Relaxed structures: F-43m GaSb(100) on I-4 ZnAl2Te4(001)

4 cells of GaSb(100) on 2 of ZnAl2Te4(001), with [010] along [010]; the film is strained by −1.7% and −1.7% in the plane and +1.8% along its normal. The learned potential PET-MAD placed the film on the substrate, for up to three pairs of terminations. DFT then relaxed up to 6 Å on each side of the interface, with the rest of the substrate held and the rest of the film rigid, and the same atoms of each slab alone.

The interface (16 Al, 32 Ga, 32 Sb, 32 Te and 8 Zn atoms), relaxed in r2SCAN+rVV10:
120
Lattice="0 6.006 0 -12.012 0 0 0 0 60.48" pbc="T T F"
Te -10.575 1.532 7.288
Te -7.441 4.463 7.287
Te -1.356 4.383 7.445
Te -4.665 1.63 7.452
Al -3.009 0.003 8.494
Zn -9.013 3.003 8.767
Al -11.75 0.001 8.898
Al -6.274 6.001 8.9
Zn -3.006 3.006 9.032
Te -1.563 1.28 10.531
Te -4.441 4.733 10.533
Te -7.636 1.472 10.569
Te -10.383 4.535 10.568
Al -6.006 3.003 11.906
Al 0 3.003 11.906
Te -10.422 1.434 13.295
Te -4.416 1.434 13.295
Te -7.596 4.572 13.295
Te -1.59 4.572 13.295
Zn -6.006 0 14.865
Zn 0 0 14.865
Al -9.009 3.003 14.865
Al -3.003 3.003 14.865
Te -7.44 1.59 16.435
Te -1.434 1.59 16.435
Te -10.578 4.416 16.435
Te -4.572 4.416 16.435
Al -9.009 0 17.824
Al -3.003 0 17.824
Te -10.599 1.569 19.213
Te -4.593 1.569 19.213
Te -7.419 4.437 19.213
Te -1.413 4.437 19.213
Al -6.006 0 20.783
Al 0 0 20.783
Zn -9.009 3.003 20.783
Zn -3.003 3.003 20.783
Te -7.575 1.413 22.353
Te -1.569 1.413 22.353
Te -10.443 4.593 22.353
Te -4.437 4.593 22.353
Al -6.006 3.003 23.742
Al 0 3.003 23.742
Te -10.399 1.417 25.109
Te -4.404 1.435 25.125
Te -7.618 4.589 25.11
Te -1.601 4.57 25.126
Zn -0.085 0.115 26.662
Al -9.009 3.003 26.664
Al -3.003 3.003 26.747
Zn -5.919 5.89 26.663
Te -7.454 1.507 28.201
Te -10.563 4.498 28.202
Te -1.625 1.409 28.306
Te -4.381 4.596 28.308
Al -9.009 0 29.787
Ga -5.796 3.005 29.965
Ga -0.212 2.999 29.965
Sb -4.239 1.266 31.095
Sb -1.768 4.738 31.097
Sb -10.562 1.468 31.295
Sb -7.458 4.536 31.295
Ga -3.004 3.001 32.683
Ga -5.887 0.117 32.777
Ga -9.01 3.002 32.796
Ga -0.12 5.886 32.778
Sb -7.499 1.495 34.317
Sb -1.516 1.519 34.303
Sb -10.52 4.508 34.317
Sb -4.491 4.484 34.303
Ga -6.006 3.002 35.855
Ga 0 3.002 35.855
Ga -9.009 6.005 35.855
Ga -3.003 6.005 35.855
Sb -10.511 1.5 37.41
Sb -4.505 1.5 37.41
Sb -7.508 4.503 37.41
Sb -1.502 4.503 37.41
Ga -9.009 3.002 38.964
Ga -3.003 3.002 38.964
Ga -6.006 6.005 38.964
Ga 0 6.005 38.964
Sb -7.508 1.5 40.518
Sb -1.502 1.5 40.518
Sb -10.511 4.503 40.518
Sb -4.505 4.503 40.518
Ga -6.006 3.002 42.073
Ga 0 3.002 42.073
Ga -9.009 6.005 42.073
Ga -3.003 6.005 42.073
Sb -10.511 1.5 43.627
Sb -4.505 1.5 43.627
Sb -7.508 4.503 43.627
Sb -1.502 4.503 43.627
Ga -9.009 3.002 45.181
Ga -3.003 3.002 45.181
Ga -6.006 6.005 45.181
Ga 0 6.005 45.181
Sb -7.508 1.5 46.736
Sb -1.502 1.5 46.736
Sb -10.511 4.503 46.736
Sb -4.505 4.503 46.736
Ga -6.006 3.002 48.29
Ga 0 3.002 48.29
Ga -9.009 6.005 48.29
Ga -3.003 6.005 48.29
Sb -10.499 1.494 49.834
Sb -4.493 1.494 49.834
Sb -7.513 4.515 49.835
Sb -1.507 4.515 49.835
Ga -6.005 0.004 51.435
Ga 0.001 0.004 51.435
Ga -9.006 3.001 51.432
Ga -3 3.001 51.432
Sb -7.258 1.755 53.06
Sb -1.252 1.755 53.06
Sb -10.764 4.25 53.057
Sb -4.758 4.25 53.057
Ga -9.009 6.002 53.181
Ga -3.003 6.002 53.181

The strained slab of F-43m GaSb(100) alone (32 Ga and 32 Sb atoms), relaxed in r2SCAN+rVV10:
64
Lattice="0 6.006 0 -12.012 0 0 0 0 35.84" pbc="T T F"
Ga -6.007 2.997 6.826
Ga 0.001 2.997 6.826
Sb -10.251 1.237 6.928
Sb -4.246 1.237 6.928
Sb -7.766 4.758 6.928
Sb -1.759 4.758 6.928
Ga -9.01 2.998 8.58
Ga -3.004 2.998 8.58
Ga -6.007 6.001 8.581
Ga 0 6.002 8.581
Sb -7.502 1.503 10.157
Sb -1.496 1.503 10.156
Sb -10.516 4.495 10.157
Sb -4.51 4.494 10.157
Ga -12.011 2.997 11.701
Ga -6.005 2.997 11.701
Ga -9.008 6 11.701
Ga -3.002 6 11.701
Sb -10.509 1.496 13.255
Sb -4.503 1.496 13.255
Sb -7.506 4.499 13.255
Sb -1.5 4.499 13.255
Ga -9.008 2.997 14.81
Ga -3.002 2.997 14.81
Ga -12.011 6 14.81
Ga -6.005 6 14.81
Sb -7.506 1.496 16.364
Sb -1.5 1.496 16.364
Sb -10.509 4.499 16.364
Sb -4.503 4.499 16.364
Ga -12.011 2.997 17.918
Ga -6.005 2.997 17.918
Ga -9.008 6 17.918
Ga -3.002 6 17.918
Sb -10.509 1.496 19.473
Sb -4.503 1.496 19.473
Sb -7.506 4.499 19.473
Sb -1.5 4.499 19.473
Ga -9.008 2.997 21.027
Ga -3.002 2.997 21.027
Ga -12.011 6 21.027
Ga -6.005 6 21.027
Sb -7.506 1.496 22.581
Sb -1.5 1.496 22.581
Sb -10.509 4.499 22.581
Sb -4.503 4.499 22.581
Ga -12.011 2.997 24.136
Ga -6.005 2.997 24.136
Ga -9.008 6 24.136
Ga -3.002 6 24.136
Sb -10.497 1.49 25.68
Sb -4.491 1.49 25.68
Sb -7.511 4.511 25.681
Sb -1.505 4.511 25.681
Ga -12.009 -0.001 27.28
Ga -6.003 -0.001 27.28
Ga -9.004 2.997 27.277
Ga -2.998 2.997 27.277
Sb -7.256 1.751 28.906
Sb -1.25 1.751 28.906
Sb -10.762 4.246 28.903
Sb -4.756 4.246 28.903
Ga -9.007 5.998 29.027
Ga -3.001 5.998 29.027

The interface (16 Al, 32 Ga, 32 Sb, 32 Te and 8 Zn atoms), relaxed in r2SCAN+rVV10:
120
Lattice="0 6.006 0 -12.012 0 0 0 0 61.44" pbc="T T F"
Te -10.575 1.532 6.89
Te -7.441 4.463 6.889
Te -1.356 4.383 7.047
Te -4.665 1.63 7.054
Al -3.009 0.003 8.096
Zn -9.013 3.003 8.369
Al -11.75 0.001 8.5
Al -6.274 6.001 8.502
Zn -3.006 3.006 8.634
Te -1.563 1.28 10.133
Te -4.441 4.733 10.135
Te -7.636 1.472 10.171
Te -10.383 4.535 10.17
Al -6.006 3.003 11.508
Al 0 3.003 11.508
Te -10.422 1.434 12.897
Te -4.416 1.434 12.897
Te -7.596 4.572 12.897
Te -1.59 4.572 12.897
Zn -6.006 0 14.467
Zn 0 0 14.467
Al -9.009 3.003 14.467
Al -3.003 3.003 14.467
Te -7.44 1.59 16.037
Te -1.434 1.59 16.037
Te -10.578 4.416 16.037
Te -4.572 4.416 16.037
Al -9.009 0 17.426
Al -3.003 0 17.426
Te -10.599 1.569 18.815
Te -4.593 1.569 18.815
Te -7.419 4.437 18.815
Te -1.413 4.437 18.815
Al -6.006 0 20.385
Al 0 0 20.385
Zn -9.009 3.003 20.385
Zn -3.003 3.003 20.385
Te -7.575 1.413 21.955
Te -1.569 1.413 21.955
Te -10.443 4.593 21.955
Te -4.437 4.593 21.955
Al -6.006 3.003 23.344
Al 0 3.003 23.344
Te -10.424 1.429 24.716
Te -7.59 4.584 24.703
Te -4.419 1.43 24.759
Te -1.611 4.549 24.767
Al -8.939 2.963 26.25
Zn -0.085 0.122 26.264
Zn -5.987 5.924 26.32
Al -3.044 3.007 26.366
Te -10.377 4.651 27.667
Te -7.415 1.557 27.854
Te -1.76 1.299 27.956
Te -4.329 4.653 27.953
Al -8.927 0.022 29.451
Sb -0.308 3.161 29.552
Sb -5.32 2.858 30.134
Ga -10.53 1.438 30.793
Ga -7.501 4.479 30.826
Ga -3.8 0.649 30.865
Ga -1.967 4.857 30.955
Sb -6.017 0.024 32.383
Sb -0.064 0.018 32.407
Sb -9.079 3.011 32.381
Sb -3.179 2.977 32.379
Ga -7.583 1.511 33.956
Ga -1.568 1.499 33.978
Ga -10.579 4.49 33.97
Ga -4.619 4.506 34.006
Sb -6.085 2.999 35.529
Sb -0.079 2.999 35.529
Sb -9.088 6.002 35.529
Sb -3.082 6.002 35.529
Ga -10.59 1.497 37.084
Ga -4.584 1.497 37.084
Ga -7.587 4.5 37.084
Ga -1.581 4.5 37.084
Sb -9.088 2.999 38.638
Sb -3.082 2.999 38.638
Sb -6.085 6.002 38.638
Sb -0.079 6.002 38.638
Ga -7.587 1.497 40.192
Ga -1.581 1.497 40.192
Ga -10.59 4.5 40.192
Ga -4.584 4.5 40.192
Sb -6.085 2.999 41.746
Sb -0.079 2.999 41.746
Sb -9.088 6.002 41.746
Sb -3.082 6.002 41.746
Ga -10.59 1.497 43.301
Ga -4.584 1.497 43.301
Ga -7.587 4.5 43.301
Ga -1.581 4.5 43.301
Sb -9.088 2.999 44.855
Sb -3.082 2.999 44.855
Sb -6.085 6.002 44.855
Sb -0.079 6.002 44.855
Ga -7.587 1.497 46.41
Ga -1.581 1.497 46.41
Ga -10.59 4.5 46.41
Ga -4.584 4.5 46.41
Sb -6.085 2.999 47.964
Sb -0.079 2.999 47.964
Sb -9.088 6.002 47.964
Sb -3.082 6.002 47.964
Ga -10.602 1.517 49.528
Ga -4.596 1.517 49.528
Ga -7.567 4.484 49.523
Ga -1.562 4.484 49.523
Sb -9.085 3.004 51.108
Sb -3.079 3.004 51.108
Sb -6.086 6.003 51.105
Sb -0.08 6.003 51.105
Ga -7.981 1.102 52.562
Ga -1.975 1.102 52.562
Ga -10.204 4.888 52.573
Ga -4.198 4.888 52.573
Sb -9.121 0.033 54.571
Sb -3.115 0.033 54.571

The strained slab of F-43m GaSb(100) alone (32 Ga and 32 Sb atoms), relaxed in r2SCAN+rVV10:
64
Lattice="0 6.006 0 -12.012 0 0 0 0 38.4" pbc="T T F"
Sb -0.697 3.337 6.55
Sb -3.556 2.778 7.029
Ga -3.645 0.49 8.275
Ga -6.418 3.562 8.277
Ga -11.189 2.238 8.424
Ga -1.715 4.954 8.412
Sb -6 0.048 9.501
Sb -8.973 3.212 9.501
Sb -11.897 0.137 9.793
Sb -3.018 3.131 9.854
Ga -7.597 1.572 11.142
Ga -1.508 1.498 11.292
Ga -10.462 4.497 11.265
Ga -4.685 4.63 11.269
Sb -9.065 0.051 12.8
Sb -3.059 0.051 12.8
Sb -6.062 3.054 12.8
Sb -0.056 3.054 12.8
Ga -10.567 1.553 14.354
Ga -4.561 1.553 14.354
Ga -7.564 4.556 14.354
Ga -1.558 4.556 14.354
Sb -6.062 0.051 15.908
Sb -0.056 0.051 15.908
Sb -9.065 3.054 15.908
Sb -3.059 3.054 15.908
Ga -7.564 1.553 17.463
Ga -1.558 1.553 17.463
Ga -10.567 4.556 17.463
Ga -4.561 4.556 17.463
Sb -9.065 0.051 19.017
Sb -3.059 0.051 19.017
Sb -6.062 3.054 19.017
Sb -0.056 3.054 19.017
Ga -10.567 1.553 20.571
Ga -4.561 1.553 20.571
Ga -7.564 4.556 20.571
Ga -1.558 4.556 20.571
Sb -6.062 0.051 22.125
Sb -0.056 0.051 22.125
Sb -9.065 3.054 22.125
Sb -3.059 3.054 22.125
Ga -7.564 1.553 23.68
Ga -1.558 1.553 23.68
Ga -10.567 4.556 23.68
Ga -4.561 4.556 23.68
Sb -9.065 0.051 25.234
Sb -3.059 0.051 25.234
Sb -6.062 3.054 25.234
Sb -0.056 3.054 25.234
Ga -10.579 1.572 26.798
Ga -4.573 1.572 26.798
Ga -7.544 4.54 26.794
Ga -1.538 4.54 26.794
Sb -6.063 0.052 28.375
Sb -0.057 0.052 28.375
Sb -9.062 3.06 28.378
Sb -3.056 3.06 28.378
Ga -7.958 1.157 29.833
Ga -1.952 1.157 29.833
Ga -10.181 4.943 29.843
Ga -4.175 4.943 29.843
Sb -9.098 0.089 31.841
Sb -3.092 0.089 31.841
